Relaxed structures from a DFT study of the etch step *Rh + *Br → RhBr(g) (the Rh is an adatom, and takes Br from the terrace) on Rh(111) with 1.0 Br per nm² on its terrace

They can include metastable forms and reference structures, such as a clean host or a free molecule. Learned potentials proposed many of the starting structures, and made any amorphous part.

A slab (1 Br and 65 Rh atoms), relaxed in r2SCAN+rVV10 with the first 32 atoms held:
66
Lattice="10.7142 0 0 -5.3571 9.2788 0 0 0 22.5" pbc="T T F"
Rh 0 1.546 6
Rh 2.679 1.546 6
Rh 5.357 1.546 6
Rh 8.036 1.546 6
Rh -1.339 3.866 6
Rh 1.339 3.866 6
Rh 4.018 3.866 6
Rh 6.696 3.866 6
Rh -2.679 6.186 6
Rh 0 6.186 6
Rh 2.679 6.186 6
Rh 5.357 6.186 6
Rh -4.018 8.506 6
Rh -1.339 8.506 6
Rh 1.339 8.506 6
Rh 4.018 8.506 6
Rh 1.339 0.773 8.187
Rh 4.018 0.773 8.187
Rh 6.696 0.773 8.187
Rh 9.375 0.773 8.187
Rh 0 3.093 8.187
Rh 2.679 3.093 8.187
Rh 5.357 3.093 8.187
Rh 8.036 3.093 8.187
Rh -1.339 5.413 8.187
Rh 1.339 5.413 8.187
Rh 4.018 5.413 8.187
Rh 6.696 5.413 8.187
Rh -2.679 7.732 8.187
Rh 0 7.732 8.187
Rh 2.679 7.732 8.187
Rh 5.357 7.732 8.187
Rh 0.001 0 10.333
Rh 2.682 0.007 10.334
Rh 5.354 0.001 10.337
Rh -1.34 2.319 10.324
Rh 4.015 2.324 10.347
Rh 0.007 4.638 10.338
Rh 2.68 4.639 10.325
Rh 5.348 4.638 10.341
Rh 8.035 4.638 10.329
Rh 1.342 6.954 10.341
Rh 4.014 6.952 10.341
Rh 6.691 6.959 10.331
Rh 2.675 9.277 10.328
Rh 1.358 2.318 10.366
Rh 6.68 2.311 10.357
Rh -1.333 6.971 10.36
Rh -0.017 1.541 12.491
Rh 8.048 1.549 12.489
Rh 2.638 1.559 12.534
Rh 5.4 1.563 12.528
Rh 1.271 3.839 12.521
Rh -1.351 3.865 12.489
Rh 4.06 3.87 12.514
Rh 6.709 3.876 12.492
Rh -2.685 6.175 12.487
Rh -0.002 6.175 12.502
Rh 5.365 6.188 12.502
Rh 2.681 6.258 12.521
Rh -4.044 8.486 12.486
Rh -1.344 8.454 12.523
Rh 1.362 8.501 12.489
Rh 4.023 8.514 12.491
Rh 2.655 4.66 14.375
Br 4.027 0.745 14.527

A slab (1 Br and 65 Rh atoms, net moment 3.9 μB), relaxed in r2SCAN+rVV10 with the first 32 atoms held:
66
Lattice="10.7142 0 0 -5.3571 9.2788 0 0 0 22.5" pbc="T T F"
Rh 0 1.546 6
Rh 2.679 1.546 6
Rh 5.357 1.546 6
Rh 8.036 1.546 6
Rh -1.339 3.866 6
Rh 1.339 3.866 6
Rh 4.018 3.866 6
Rh 6.696 3.866 6
Rh -2.679 6.186 6
Rh 0 6.186 6
Rh 2.679 6.186 6
Rh 5.357 6.186 6
Rh -4.018 8.506 6
Rh -1.339 8.506 6
Rh 1.339 8.506 6
Rh 4.018 8.506 6
Rh 1.339 0.773 8.187
Rh 4.018 0.773 8.187
Rh 6.696 0.773 8.187
Rh 9.375 0.773 8.187
Rh 0 3.093 8.187
Rh 2.679 3.093 8.187
Rh 5.357 3.093 8.187
Rh 8.036 3.093 8.187
Rh -1.339 5.413 8.187
Rh 1.339 5.413 8.187
Rh 4.018 5.413 8.187
Rh 6.696 5.413 8.187
Rh -2.679 7.732 8.187
Rh 0 7.732 8.187
Rh 2.679 7.732 8.187
Rh 5.357 7.732 8.187
Rh 0.001 -0.001 10.34
Rh 2.681 0.006 10.34
Rh 5.354 0.001 10.341
Rh 4.016 2.323 10.348
Rh 9.374 2.318 10.329
Rh 0.006 4.638 10.341
Rh 2.68 4.639 10.332
Rh 5.35 4.639 10.345
Rh 8.035 4.638 10.335
Rh 1.341 6.955 10.345
Rh 4.015 6.954 10.345
Rh 6.691 6.959 10.339
Rh 2.675 9.278 10.334
Rh 1.357 2.317 10.37
Rh 6.682 2.311 10.362
Rh -1.334 6.971 10.365
Rh -0.018 1.541 12.496
Rh 8.048 1.549 12.495
Rh 2.639 1.56 12.535
Rh 5.4 1.561 12.53
Rh 1.268 3.836 12.525
Rh -1.35 3.864 12.495
Rh 4.066 3.866 12.518
Rh 6.71 3.875 12.497
Rh -2.685 6.174 12.495
Rh 0 6.174 12.505
Rh 5.362 6.188 12.507
Rh 2.68 6.26 12.523
Rh -4.042 8.487 12.494
Rh -1.343 8.454 12.527
Rh 1.36 8.501 12.495
Rh 4.023 8.513 12.498
Rh 2.659 4.655 14.378
Br 4.027 0.744 14.533

A slab (1 Br and 65 Rh atoms), relaxed in r2SCAN+rVV10 with the first 32 atoms held:
66
Lattice="10.7142 0 0 -5.3571 9.2788 0 0 0 22.5" pbc="T T F"
Rh 0 1.546 6
Rh 2.679 1.546 6
Rh 5.357 1.546 6
Rh 8.036 1.546 6
Rh -1.339 3.866 6
Rh 1.339 3.866 6
Rh 4.018 3.866 6
Rh 6.696 3.866 6
Rh -2.679 6.186 6
Rh 0 6.186 6
Rh 2.679 6.186 6
Rh 5.357 6.186 6
Rh -4.018 8.506 6
Rh -1.339 8.506 6
Rh 1.339 8.506 6
Rh 4.018 8.506 6
Rh 1.339 0.773 8.187
Rh 4.018 0.773 8.187
Rh 6.696 0.773 8.187
Rh 9.375 0.773 8.187
Rh 0 3.093 8.187
Rh 2.679 3.093 8.187
Rh 5.357 3.093 8.187
Rh 8.036 3.093 8.187
Rh -1.339 5.413 8.187
Rh 1.339 5.413 8.187
Rh 4.018 5.413 8.187
Rh 6.696 5.413 8.187
Rh -2.679 7.732 8.187
Rh 0 7.732 8.187
Rh 2.679 7.732 8.187
Rh 5.357 7.732 8.187
Rh 2.678 0.006 10.33
Rh -1.334 2.316 10.323
Rh 6.69 2.316 10.323
Rh -2.679 4.645 10.328
Rh 0.009 4.64 10.34
Rh 2.679 4.639 10.329
Rh 5.348 4.641 10.34
Rh -1.332 6.965 10.345
Rh 1.342 6.951 10.341
Rh 4.015 6.952 10.341
Rh 6.688 6.965 10.345
Rh -5.35 9.273 10.347
Rh -0.008 9.272 10.347
Rh 2.678 9.277 10.326
Rh 1.353 2.323 10.353
Rh 4.003 2.323 10.353
Rh 8.036 1.548 12.484
Rh -0.033 1.555 12.482
Rh 2.679 1.563 12.548
Rh 5.39 1.555 12.482
Rh 1.272 3.839 12.521
Rh 4.085 3.839 12.521
Rh -1.351 3.865 12.487
Rh 6.707 3.865 12.486
Rh -2.679 6.154 12.477
Rh 0.002 6.181 12.501
Rh 5.355 6.182 12.501
Rh 2.679 6.26 12.521
Rh -4.036 8.49 12.536
Rh -1.321 8.49 12.537
Rh 1.345 8.511 12.491
Rh 4.012 8.511 12.491
Rh 2.679 4.645 14.363
Br -2.679 9.262 14.557

A slab (1 Br and 65 Rh atoms), relaxed in r2SCAN+rVV10 with the first 32 atoms held:
66
Lattice="10.7142 0 0 -5.3571 9.2788 0 0 0 22.5" pbc="T T F"
Rh 0 1.546 6
Rh 2.679 1.546 6
Rh 5.357 1.546 6
Rh 8.036 1.546 6
Rh -1.339 3.866 6
Rh 1.339 3.866 6
Rh 4.018 3.866 6
Rh 6.696 3.866 6
Rh -2.679 6.186 6
Rh 0 6.186 6
Rh 2.679 6.186 6
Rh 5.357 6.186 6
Rh -4.018 8.506 6
Rh -1.339 8.506 6
Rh 1.339 8.506 6
Rh 4.018 8.506 6
Rh 1.339 0.773 8.187
Rh 4.018 0.773 8.187
Rh 6.696 0.773 8.187
Rh 9.375 0.773 8.187
Rh 0 3.093 8.187
Rh 2.679 3.093 8.187
Rh 5.357 3.093 8.187
Rh 8.036 3.093 8.187
Rh -1.339 5.413 8.187
Rh 1.339 5.413 8.187
Rh 4.018 5.413 8.187
Rh 6.696 5.413 8.187
Rh -2.679 7.732 8.187
Rh 0 7.732 8.187
Rh 2.679 7.732 8.187
Rh 5.357 7.732 8.187
Rh 2.67 0.003 10.345
Rh -1.337 2.32 10.326
Rh 1.345 2.326 10.341
Rh 4.013 2.327 10.341
Rh 6.698 2.327 10.323
Rh -2.676 4.649 10.346
Rh 0.009 4.641 10.341
Rh 2.679 4.639 10.332
Rh -1.34 6.949 10.345
Rh 1.343 6.95 10.34
Rh 6.692 6.956 10.329
Rh -5.347 9.275 10.346
Rh -0.004 9.276 10.328
Rh 2.686 9.276 10.323
Rh 5.348 4.65 10.353
Rh 4.023 6.945 10.352
Rh -0.007 1.548 12.491
Rh 5.364 1.537 12.486
Rh 8.035 1.546 12.484
Rh 2.682 1.551 12.501
Rh 1.273 3.828 12.522
Rh 4.079 3.819 12.523
Rh 6.706 3.834 12.483
Rh -1.34 3.859 12.491
Rh -2.657 6.179 12.534
Rh 0.006 6.186 12.501
Rh 5.342 6.177 12.547
Rh 2.669 6.262 12.522
Rh -4.013 8.527 12.537
Rh -1.312 8.52 12.477
Rh 1.336 8.516 12.486
Rh 3.995 8.53 12.481
Rh 2.675 4.637 14.359
Br -4.007 6.966 14.559

A slab (1 Br and 65 Rh atoms, net moment 1 μB), relaxed in r2SCAN+rVV10 with the first 32 atoms held:
66
Lattice="10.7142 0 0 -5.3571 9.2788 0 0 0 22.5" pbc="T T F"
Rh 0 1.546 6
Rh 2.679 1.546 6
Rh 5.357 1.546 6
Rh 8.036 1.546 6
Rh -1.339 3.866 6
Rh 1.339 3.866 6
Rh 4.018 3.866 6
Rh 6.696 3.866 6
Rh -2.679 6.186 6
Rh 0 6.186 6
Rh 2.679 6.186 6
Rh 5.357 6.186 6
Rh -4.018 8.506 6
Rh -1.339 8.506 6
Rh 1.339 8.506 6
Rh 4.018 8.506 6
Rh 1.339 0.773 8.187
Rh 4.018 0.773 8.187
Rh 6.696 0.773 8.187
Rh 9.375 0.773 8.187
Rh 0 3.093 8.187
Rh 2.679 3.093 8.187
Rh 5.357 3.093 8.187
Rh 8.036 3.093 8.187
Rh -1.339 5.413 8.187
Rh 1.339 5.413 8.187
Rh 4.018 5.413 8.187
Rh 6.696 5.413 8.187
Rh -2.679 7.732 8.187
Rh 0 7.732 8.187
Rh 2.679 7.732 8.187
Rh 5.357 7.732 8.187
Rh -1.337 2.321 10.336
Rh 1.344 2.325 10.344
Rh 4.012 2.326 10.344
Rh 6.696 2.327 10.332
Rh 0.007 4.641 10.344
Rh 2.678 4.639 10.343
Rh 1.342 6.95 10.344
Rh 6.692 6.957 10.335
Rh -0.004 9.276 10.336
Rh 2.684 9.275 10.332
Rh 2.67 0.004 10.354
Rh -2.677 4.648 10.352
Rh 5.347 4.65 10.357
Rh -1.34 6.95 10.353
Rh 4.022 6.945 10.357
Rh -5.349 9.276 10.352
Rh -0.009 1.547 12.5
Rh 2.681 1.549 12.508
Rh 5.364 1.537 12.498
Rh 8.034 1.545 12.494
Rh 1.269 3.825 12.529
Rh 4.081 3.819 12.53
Rh 6.707 3.835 12.49
Rh -1.343 3.858 12.5
Rh -2.657 6.177 12.54
Rh 0.003 6.186 12.507
Rh 5.346 6.18 12.549
Rh 2.669 6.264 12.53
Rh -4.015 8.528 12.54
Rh -1.312 8.521 12.487
Rh 1.334 8.516 12.497
Rh 3.996 8.53 12.49
Rh 2.67 4.634 14.374
Br -4.001 6.968 14.567

A slab (1 Br and 65 Rh atoms, net moment 1 μB), relaxed in r2SCAN+rVV10 with the first 32 atoms held:
66
Lattice="10.7142 0 0 -5.3571 9.2788 0 0 0 22.5" pbc="T T F"
Rh 0 1.546 6
Rh 2.679 1.546 6
Rh 5.357 1.546 6
Rh 8.036 1.546 6
Rh -1.339 3.866 6
Rh 1.339 3.866 6
Rh 4.018 3.866 6
Rh 6.696 3.866 6
Rh -2.679 6.186 6
Rh 0 6.186 6
Rh 2.679 6.186 6
Rh 5.357 6.186 6
Rh -4.018 8.506 6
Rh -1.339 8.506 6
Rh 1.339 8.506 6
Rh 4.018 8.506 6
Rh 1.339 0.773 8.187
Rh 4.018 0.773 8.187
Rh 6.696 0.773 8.187
Rh 9.375 0.773 8.187
Rh 0 3.093 8.187
Rh 2.679 3.093 8.187
Rh 5.357 3.093 8.187
Rh 8.036 3.093 8.187
Rh -1.339 5.413 8.187
Rh 1.339 5.413 8.187
Rh 4.018 5.413 8.187
Rh 6.696 5.413 8.187
Rh -2.679 7.732 8.187
Rh 0 7.732 8.187
Rh 2.679 7.732 8.187
Rh 5.357 7.732 8.187
Rh 2.678 0.005 10.334
Rh -1.333 2.317 10.331
Rh 6.689 2.316 10.332
Rh -2.679 4.644 10.336
Rh 0.009 4.641 10.344
Rh 2.679 4.64 10.343
Rh 5.348 4.642 10.344
Rh 1.342 6.952 10.344
Rh 4.015 6.952 10.345
Rh 2.678 9.276 10.336
Rh 1.353 2.323 10.357
Rh 4.004 2.323 10.357
Rh -1.332 6.964 10.353
Rh 6.688 6.964 10.354
Rh -5.351 9.273 10.352
Rh -0.007 9.273 10.352
Rh 8.035 1.549 12.494
Rh -0.032 1.553 12.49
Rh 2.678 1.56 12.549
Rh 5.389 1.553 12.491
Rh 1.267 3.835 12.53
Rh 4.09 3.835 12.53
Rh -1.351 3.864 12.497
Rh 6.708 3.865 12.497
Rh -2.679 6.154 12.488
Rh 0.001 6.182 12.507
Rh 5.356 6.182 12.508
Rh 2.678 6.267 12.529
Rh -4.036 8.491 12.54
Rh -1.321 8.492 12.54
Rh 1.344 8.513 12.5
Rh 4.013 8.513 12.5
Rh 2.68 4.651 14.374
Br -2.678 9.26 14.567

A molecule (1 Br and 1 Rh atoms, net moment 2 μB), relaxed in r2SCAN+rVV10:
2
pbc="F F F"
Rh 0.15 1.027 -0.55
Br -0.15 -1.027 0.55

A slab (1 Br and 65 Rh atoms, net moment 0.2 μB), relaxed in r2SCAN+rVV10 with the first 32 atoms held:
66
Lattice="10.7142 0 0 -5.3571 9.2788 0 0 0 22.5" pbc="T T F"
Rh 0 1.546 6
Rh 2.679 1.546 6
Rh 5.357 1.546 6
Rh 8.036 1.546 6
Rh -1.339 3.866 6
Rh 1.339 3.866 6
Rh 4.018 3.866 6
Rh 6.696 3.866 6
Rh -2.679 6.186 6
Rh 0 6.186 6
Rh 2.679 6.186 6
Rh 5.357 6.186 6
Rh -4.018 8.506 6
Rh -1.339 8.506 6
Rh 1.339 8.506 6
Rh 4.018 8.506 6
Rh 1.339 0.773 8.187
Rh 4.018 0.773 8.187
Rh 6.696 0.773 8.187
Rh 9.375 0.773 8.187
Rh 0 3.093 8.187
Rh 2.679 3.093 8.187
Rh 5.357 3.093 8.187
Rh 8.036 3.093 8.187
Rh -1.339 5.413 8.187
Rh 1.339 5.413 8.187
Rh 4.018 5.413 8.187
Rh 6.696 5.413 8.187
Rh -2.679 7.732 8.187
Rh 0 7.732 8.187
Rh 2.679 7.732 8.187
Rh 5.357 7.732 8.187
Rh 1.338 2.321 10.336
Rh 4.022 2.32 10.342
Rh 6.698 2.318 10.343
Rh 9.37 2.318 10.34
Rh 0 4.644 10.34
Rh 2.686 4.643 10.344
Rh 5.352 4.643 10.346
Rh 8.033 4.641 10.34
Rh -1.337 6.958 10.343
Rh 4.025 6.956 10.331
Rh 6.691 6.961 10.345
Rh -2.677 9.275 10.342
Rh 5.358 9.271 10.344
Rh 1.347 6.967 10.359
Rh 0.015 9.27 10.36
Rh 2.675 9.268 10.358
Rh 2.677 1.547 12.499
Rh 0.009 1.555 12.497
Rh 5.348 1.556 12.498
Rh 8.037 1.567 12.503
Rh -1.341 3.867 12.5
Rh 1.337 3.855 12.497
Rh 4.019 3.856 12.508
Rh 6.694 3.87 12.505
Rh 2.628 6.129 12.493
Rh -2.684 6.185 12.504
Rh -0.018 6.174 12.503
Rh -4.008 8.51 12.508
Rh -1.352 8.508 12.498
Rh 4.042 8.579 12.493
Rh 5.403 6.16 12.56
Rh 1.319 8.517 12.588
Rh 3.814 7.078 14.392
Br 1.741 8.277 15.065

A slab (1 Br and 65 Rh atoms, net moment 0.7 μB), relaxed in r2SCAN+rVV10 with the first 32 atoms held:
66
Lattice="10.7142 0 0 -5.3571 9.2788 0 0 0 22.5" pbc="T T F"
Rh 0 1.546 6
Rh 2.679 1.546 6
Rh 5.357 1.546 6
Rh 8.036 1.546 6
Rh -1.339 3.866 6
Rh 1.339 3.866 6
Rh 4.018 3.866 6
Rh 6.696 3.866 6
Rh -2.679 6.186 6
Rh 0 6.186 6
Rh 2.679 6.186 6
Rh 5.357 6.186 6
Rh -4.018 8.506 6
Rh -1.339 8.506 6
Rh 1.339 8.506 6
Rh 4.018 8.506 6
Rh 1.339 0.773 8.187
Rh 4.018 0.773 8.187
Rh 6.696 0.773 8.187
Rh 9.375 0.773 8.187
Rh 0 3.093 8.187
Rh 2.679 3.093 8.187
Rh 5.357 3.093 8.187
Rh 8.036 3.093 8.187
Rh -1.339 5.413 8.187
Rh 1.339 5.413 8.187
Rh 4.018 5.413 8.187
Rh 6.696 5.413 8.187
Rh -2.679 7.732 8.187
Rh 0 7.732 8.187
Rh 2.679 7.732 8.187
Rh 5.357 7.732 8.187
Rh 1.337 2.317 10.344
Rh 4.018 2.307 10.324
Rh 6.698 2.317 10.344
Rh 9.374 2.317 10.34
Rh 0.002 4.635 10.344
Rh 2.684 4.637 10.344
Rh 5.352 4.637 10.344
Rh 8.033 4.635 10.344
Rh -1.339 6.955 10.339
Rh 1.346 6.958 10.343
Rh 4.018 6.964 10.338
Rh 6.689 6.958 10.343
Rh -2.686 9.273 10.343
Rh 0.007 9.273 10.342
Rh 2.69 9.272 10.361
Rh 5.346 9.273 10.361
Rh 0.007 1.556 12.499
Rh 2.689 1.553 12.496
Rh 5.347 1.553 12.497
Rh 8.029 1.555 12.498
Rh -1.34 3.869 12.503
Rh 1.334 3.851 12.514
Rh 6.702 3.851 12.514
Rh -2.678 6.186 12.494
Rh -0.001 6.186 12.494
Rh 2.638 6.165 12.51
Rh 5.397 6.165 12.509
Rh -4.003 8.505 12.498
Rh -1.339 8.506 12.499
Rh 1.324 8.504 12.497
Rh 4.017 3.853 12.554
Rh 4.018 8.524 12.585
Rh 4.02 5.657 14.471
Br 4.019 8.054 15.047

A slab (1 Br and 65 Rh atoms, net moment 0.4 μB), relaxed in r2SCAN+rVV10 with the first 32 atoms held:
66
Lattice="10.7142 0 0 -5.3571 9.2788 0 0 0 22.5" pbc="T T F"
Rh 0 1.546 6
Rh 2.679 1.546 6
Rh 5.357 1.546 6
Rh 8.036 1.546 6
Rh -1.339 3.866 6
Rh 1.339 3.866 6
Rh 4.018 3.866 6
Rh 6.696 3.866 6
Rh -2.679 6.186 6
Rh 0 6.186 6
Rh 2.679 6.186 6
Rh 5.357 6.186 6
Rh -4.018 8.506 6
Rh -1.339 8.506 6
Rh 1.339 8.506 6
Rh 4.018 8.506 6
Rh 1.339 0.773 8.187
Rh 4.018 0.773 8.187
Rh 6.696 0.773 8.187
Rh 9.375 0.773 8.187
Rh 0 3.093 8.187
Rh 2.679 3.093 8.187
Rh 5.357 3.093 8.187
Rh 8.036 3.093 8.187
Rh -1.339 5.413 8.187
Rh 1.339 5.413 8.187
Rh 4.018 5.413 8.187
Rh 6.696 5.413 8.187
Rh -2.679 7.732 8.187
Rh 0 7.732 8.187
Rh 2.679 7.732 8.187
Rh 5.357 7.732 8.187
Rh -1.34 2.32 10.338
Rh 1.338 2.321 10.342
Rh 4.018 2.327 10.343
Rh 6.697 2.32 10.342
Rh -2.679 4.64 10.338
Rh 0 4.639 10.338
Rh 2.684 4.646 10.349
Rh 5.351 4.646 10.35
Rh -1.339 6.957 10.342
Rh 1.347 6.961 10.349
Rh 4.018 6.96 10.335
Rh 6.688 6.961 10.349
Rh -2.685 9.275 10.344
Rh 0.006 9.275 10.343
Rh 2.681 9.271 10.349
Rh 5.354 9.272 10.349
Rh 2.681 1.545 12.499
Rh 5.355 1.546 12.5
Rh 0.008 1.557 12.501
Rh 8.028 1.556 12.501
Rh -1.34 3.865 12.5
Rh 1.335 3.855 12.501
Rh 4.018 3.855 12.512
Rh 6.701 3.854 12.501
Rh 2.602 6.142 12.525
Rh 5.434 6.143 12.524
Rh -2.666 6.187 12.501
Rh -0.012 6.187 12.501
Rh -4.007 8.512 12.514
Rh -1.339 8.508 12.499
Rh 1.328 8.511 12.513
Rh 4.018 8.595 12.525
Rh 4.023 6.961 14.331
Br 4.072 6.97 16.654
